Relaxed structures from a DFT study of AlCl3 adsorbed on hydroxylated monoclinic HfO2(001), with 7.6 bridging OH per nm²

They can include metastable forms and reference structures, such as a clean host or a free molecule. Learned potentials proposed many of the starting structures, and made any amorphous part.

A slab (AlCl3H16Hf32O72), relaxed in r2SCAN+rVV10 with the first 36 atoms held:
124
Lattice="10.179 0 0 0 10.3684 0 0 0 32" pbc="T T F"
H 3.292 1.962 5
H 8.381 1.962 5.001
H 3.289 7.146 5
H 8.379 7.145 5
O 3.831 1.323 5.473
O 8.92 1.323 5.473
O 3.829 6.508 5.472
O 8.919 6.507 5.472
H 0.565 0.193 5.641
H 5.654 0.192 5.641
H 0.564 5.377 5.64
H 5.653 5.374 5.643
O 4.339 3.885 5.775
O 9.429 3.885 5.775
O 4.34 9.069 5.774
O 9.429 9.069 5.774
O 1.188 0.791 6.1
O 6.277 0.791 6.099
O 1.187 5.975 6.099
O 6.276 5.973 6.1
Hf 2.993 4.966 6.691
Hf 8.083 4.966 6.691
Hf 2.994 10.15 6.691
Hf 8.083 10.15 6.691
Hf 5.069 2.405 6.925
Hf 10.159 2.406 6.925
Hf 5.069 7.59 6.924
Hf 10.158 7.59 6.924
O 1.733 3.438 7.218
O 6.823 3.437 7.218
O 1.733 8.621 7.218
O 6.823 8.621 7.218
O 3.591 1.225 8.029
O 8.681 1.225 8.029
O 3.591 6.409 8.028
O 8.681 6.409 8.028
O 4.038 3.888 8.311
O 9.121 3.889 8.317
O 4.034 9.069 8.309
O 9.123 9.07 8.307
O 0.814 1.649 8.837
O 5.906 1.641 8.826
O 0.808 6.834 8.841
O 5.909 6.822 8.833
Hf 2.464 2.775 9.203
Hf 7.547 2.775 9.204
Hf 2.463 7.955 9.199
Hf 7.555 7.953 9.203
Hf 4.695 0.219 9.649
Hf 9.791 0.215 9.648
Hf 4.706 5.4 9.659
Hf 9.788 5.402 9.662
O 1.305 4.274 9.93
O 1.302 9.447 9.937
O 6.383 9.436 9.941
O 6.388 4.257 9.965
O 3.128 1.326 10.595
O 8.221 1.328 10.586
O 3.133 6.513 10.599
O 8.21 6.511 10.626
O 3.628 3.839 10.872
O 8.707 3.846 10.886
O 3.62 9.024 10.874
O 8.712 9.014 10.865
O 0.35 0.887 11.532
O 5.467 0.919 11.501
O 0.353 6.073 11.544
O 5.458 6.098 11.539
Hf 2.061 4.945 11.815
Hf 7.15 4.958 11.847
Hf 2.046 10.123 11.817
Hf 7.153 10.144 11.792
Hf 4.293 2.389 12.267
Hf 9.391 2.409 12.262
Hf 4.265 7.577 12.27
Hf 9.37 7.572 12.289
O 0.896 3.472 12.57
O 5.961 3.511 12.633
O 0.851 8.672 12.61
O 5.926 8.722 12.63
O 7.807 1.291 13.149
O 2.714 1.271 13.158
O 2.699 6.455 13.171
O 7.771 6.475 13.259
O 3.187 3.941 13.435
O 3.154 9.119 13.437
O 8.256 9.141 13.403
O 8.295 3.982 13.472
O 5.028 1.691 14.213
O 10.093 1.774 14.237
O 4.986 6.944 14.251
O 10.058 6.946 14.28
Hf 1.693 2.749 14.511
Hf 6.775 2.737 14.518
Hf 6.72 8.002 14.492
Hf 1.663 7.942 14.56
Hf 8.857 0.221 14.747
Hf 3.737 0.203 14.788
Hf 3.732 5.399 14.797
Hf 8.835 5.413 14.878
O 0.478 4.385 15.194
O 5.492 4.269 15.307
O 0.517 9.629 15.277
O 5.561 9.594 15.355
O 2.414 1.307 15.71
O 7.491 1.263 15.701
O 2.404 6.492 15.715
H 6.2 10.261 15.695
H 1.04 4.914 15.793
O 7.293 6.483 15.824
H 1.125 10.226 15.758
O 8.066 8.986 15.852
O 7.955 3.834 15.99
O 2.84 3.87 15.999
O 2.916 9.031 15.989
H 5.864 4.513 16.174
H 3.337 3.241 16.529
H 3.391 8.421 16.557
H 8.37 3.276 16.651
H 7.847 9.028 16.797
Cl 9.565 5.991 17.609
Al 7.426 6.415 17.579
Cl 6.107 4.936 18.374
Cl 6.974 8.242 18.593

A slab (AlCl3H16Hf32O72), relaxed in r2SCAN+rVV10 with the first 36 atoms held:
124
Lattice="10.179 0 0 0 10.3684 0 0 0 32" pbc="T T F"
H 3.292 1.962 5
H 8.381 1.962 5.001
H 3.289 7.146 5
H 8.379 7.145 5
O 3.831 1.323 5.473
O 8.92 1.323 5.473
O 3.829 6.508 5.472
O 8.919 6.507 5.472
H 0.565 0.193 5.641
H 5.654 0.192 5.641
H 0.564 5.377 5.64
H 5.653 5.374 5.643
O 4.339 3.885 5.775
O 9.429 3.885 5.775
O 4.34 9.069 5.774
O 9.429 9.069 5.774
O 1.188 0.791 6.1
O 6.277 0.791 6.099
O 1.187 5.975 6.099
O 6.276 5.973 6.1
Hf 2.993 4.966 6.691
Hf 8.083 4.966 6.691
Hf 2.994 10.15 6.691
Hf 8.083 10.15 6.691
Hf 5.069 2.405 6.925
Hf 10.159 2.406 6.925
Hf 5.069 7.59 6.924
Hf 10.158 7.59 6.924
O 1.733 3.438 7.218
O 6.823 3.437 7.218
O 1.733 8.621 7.218
O 6.823 8.621 7.218
O 3.591 1.225 8.029
O 8.681 1.225 8.029
O 3.591 6.409 8.028
O 8.681 6.409 8.028
O 4.032 3.885 8.308
O 9.126 3.886 8.305
O 4.037 9.074 8.312
O 9.124 9.07 8.321
O 0.814 1.64 8.837
O 5.896 1.659 8.844
O 0.819 6.827 8.825
O 5.897 6.843 8.848
Hf 2.463 2.769 9.2
Hf 7.557 2.77 9.197
Hf 2.461 7.959 9.199
Hf 7.548 7.963 9.211
Hf 4.695 5.396 9.65
Hf 9.79 5.405 9.645
Hf 4.709 0.215 9.656
Hf 9.794 0.215 9.665
O 1.294 4.256 9.938
O 6.392 4.264 9.929
O 6.424 9.489 9.922
O 1.302 9.443 9.952
O 3.137 1.326 10.603
O 8.217 1.33 10.612
O 3.131 6.52 10.592
O 8.217 6.514 10.598
O 3.612 3.836 10.866
O 8.711 3.841 10.857
O 3.635 9.029 10.875
O 8.722 9.033 10.913
O 0.368 0.906 11.537
O 5.423 6.036 11.535
O 0.37 6.1 11.506
O 5.448 0.871 11.561
Hf 2.051 4.945 11.811
Hf 7.146 4.955 11.798
Hf 2.067 10.128 11.836
Hf 7.154 10.126 11.843
Hf 4.296 7.584 12.246
Hf 4.262 2.383 12.264
Hf 9.369 2.402 12.255
Hf 9.394 7.572 12.281
O 6.074 8.537 12.471
O 0.837 3.527 12.624
O 5.946 3.496 12.608
O 0.875 8.68 12.617
O 2.694 1.284 13.181
O 7.804 1.277 13.211
O 7.809 6.449 13.172
O 2.73 6.459 13.156
O 3.158 3.949 13.424
O 8.246 3.954 13.41
O 3.192 9.137 13.448
O 8.313 9.124 13.562
O 4.941 1.819 14.241
O 10.066 1.762 14.226
O 5.016 6.917 14.234
O 10.132 6.87 14.212
Hf 6.714 2.786 14.478
Hf 1.718 7.894 14.512
Hf 6.76 7.891 14.477
Hf 1.67 2.767 14.557
Hf 8.931 0.255 14.842
Hf 3.75 5.377 14.784
Hf 8.859 5.375 14.79
Hf 3.715 0.257 14.863
O 5.603 9.605 14.859
H 6.179 0.001 15.082
O 5.608 4.425 15.313
O 0.448 9.465 15.305
O 0.477 4.384 15.375
O 7.236 1.137 15.672
O 2.241 1.266 15.702
O 2.358 6.396 15.694
O 7.589 6.54 15.734
H 1.115 5.019 15.775
H 6.213 4.981 15.839
H 1.027 10.058 15.829
O 8.015 3.737 15.922
O 2.971 8.954 15.919
O 2.978 3.796 15.96
O 7.745 9.149 16.244
H 3.447 3.185 16.536
H 8.548 3.18 16.506
H 8.183 8.449 16.749
H 2.995 8.769 16.86
Al 7.153 0.242 17.271
Cl 4.905 0.804 17.334
Cl 9.4 1.075 17.367
Cl 7.187 9.799 19.238

A slab (AlCl3H16Hf32O72), relaxed in r2SCAN+rVV10 with the first 36 atoms held:
124
Lattice="10.179 0 0 0 10.3684 0 0 0 32" pbc="T T F"
H 3.292 1.962 5
H 8.381 1.962 5.001
H 3.289 7.146 5
H 8.379 7.145 5
O 3.831 1.323 5.473
O 8.92 1.323 5.473
O 3.829 6.508 5.472
O 8.919 6.507 5.472
H 0.565 0.193 5.641
H 5.654 0.192 5.641
H 0.564 5.377 5.64
H 5.653 5.374 5.643
O 4.339 3.885 5.775
O 9.429 3.885 5.775
O 4.34 9.069 5.774
O 9.429 9.069 5.774
O 1.188 0.791 6.1
O 6.277 0.791 6.099
O 1.187 5.975 6.099
O 6.276 5.973 6.1
Hf 2.993 4.966 6.691
Hf 8.083 4.966 6.691
Hf 2.994 10.15 6.691
Hf 8.083 10.15 6.691
Hf 5.069 2.405 6.925
Hf 10.159 2.406 6.925
Hf 5.069 7.59 6.924
Hf 10.158 7.59 6.924
O 1.733 3.438 7.218
O 6.823 3.437 7.218
O 1.733 8.621 7.218
O 6.823 8.621 7.218
O 3.591 1.225 8.029
O 8.681 1.225 8.029
O 3.591 6.409 8.028
O 8.681 6.409 8.028
O 4.033 3.884 8.305
O 9.124 3.887 8.307
O 4.029 9.069 8.325
O 9.124 9.068 8.323
O 0.825 1.626 8.825
O 5.906 1.637 8.832
O 0.822 6.819 8.822
O 5.909 6.826 8.822
Hf 2.462 2.77 9.197
Hf 7.553 2.771 9.196
Hf 2.456 7.956 9.212
Hf 7.547 7.958 9.207
Hf 4.697 5.405 9.646
Hf 9.78 5.41 9.649
Hf 4.707 0.215 9.662
Hf 9.803 0.214 9.663
O 1.275 4.244 9.95
O 6.378 4.253 9.939
O 1.293 9.418 9.992
O 6.393 9.44 9.959
O 3.131 1.328 10.605
O 8.229 1.325 10.595
O 3.128 6.516 10.598
O 8.22 6.52 10.593
O 3.607 3.849 10.85
O 8.7 3.848 10.86
O 3.624 9.036 10.921
O 8.721 9.034 10.915
O 0.389 0.919 11.518
O 5.465 0.907 11.523
O 0.376 6.129 11.51
O 5.461 6.108 11.499
Hf 2.043 4.951 11.8
Hf 7.142 4.959 11.804
Hf 2.07 10.134 11.872
Hf 7.149 10.124 11.851
Hf 4.272 2.394 12.242
Hf 9.344 2.378 12.242
Hf 4.307 7.579 12.286
Hf 9.392 7.599 12.296
O 0.81 3.535 12.637
O 5.902 3.558 12.623
O 5.985 8.66 12.62
O 0.872 8.725 12.71
O 2.705 1.295 13.201
O 7.768 1.296 13.16
O 2.714 6.458 13.168
O 7.837 6.466 13.159
O 3.133 3.946 13.389
O 8.231 3.946 13.411
O 8.284 9.138 13.529
O 3.223 9.124 13.55
O 10.041 1.715 14.177
O 4.96 1.767 14.173
O 5.036 6.844 14.212
O 10.144 6.858 14.248
Hf 1.611 2.732 14.476
Hf 6.709 2.787 14.526
Hf 1.743 7.833 14.52
Hf 6.79 7.876 14.532
Hf 3.78 5.309 14.782
Hf 8.854 5.341 14.785
Hf 3.827 0.281 14.91
Hf 8.741 0.318 14.889
O 5.527 9.423 15.283
O 0.499 4.351 15.35
O 5.574 4.392 15.393
O 2.05 1.05 15.639
O 7.235 1.231 15.636
O 0.342 9.243 15.581
O 2.481 6.422 15.734
O 7.468 6.378 15.692
H 6.22 5.027 15.782
H 6.058 10.046 15.82
O 2.962 3.63 15.87
O 8.055 3.749 15.928
H 1.121 4.91 15.853
H 9.763 8.727 15.949
O 8.029 8.955 16.02
O 2.759 9.066 16.11
H 3.432 3.067 16.51
H 8.509 3.17 16.549
H 3.209 8.533 16.776
Al 1.384 10.23 16.788
H 7.764 9.004 16.944
Cl 4.5 1.115 17.204
Cl 9.706 1.148 17.245
Cl 1.577 9.471 18.769
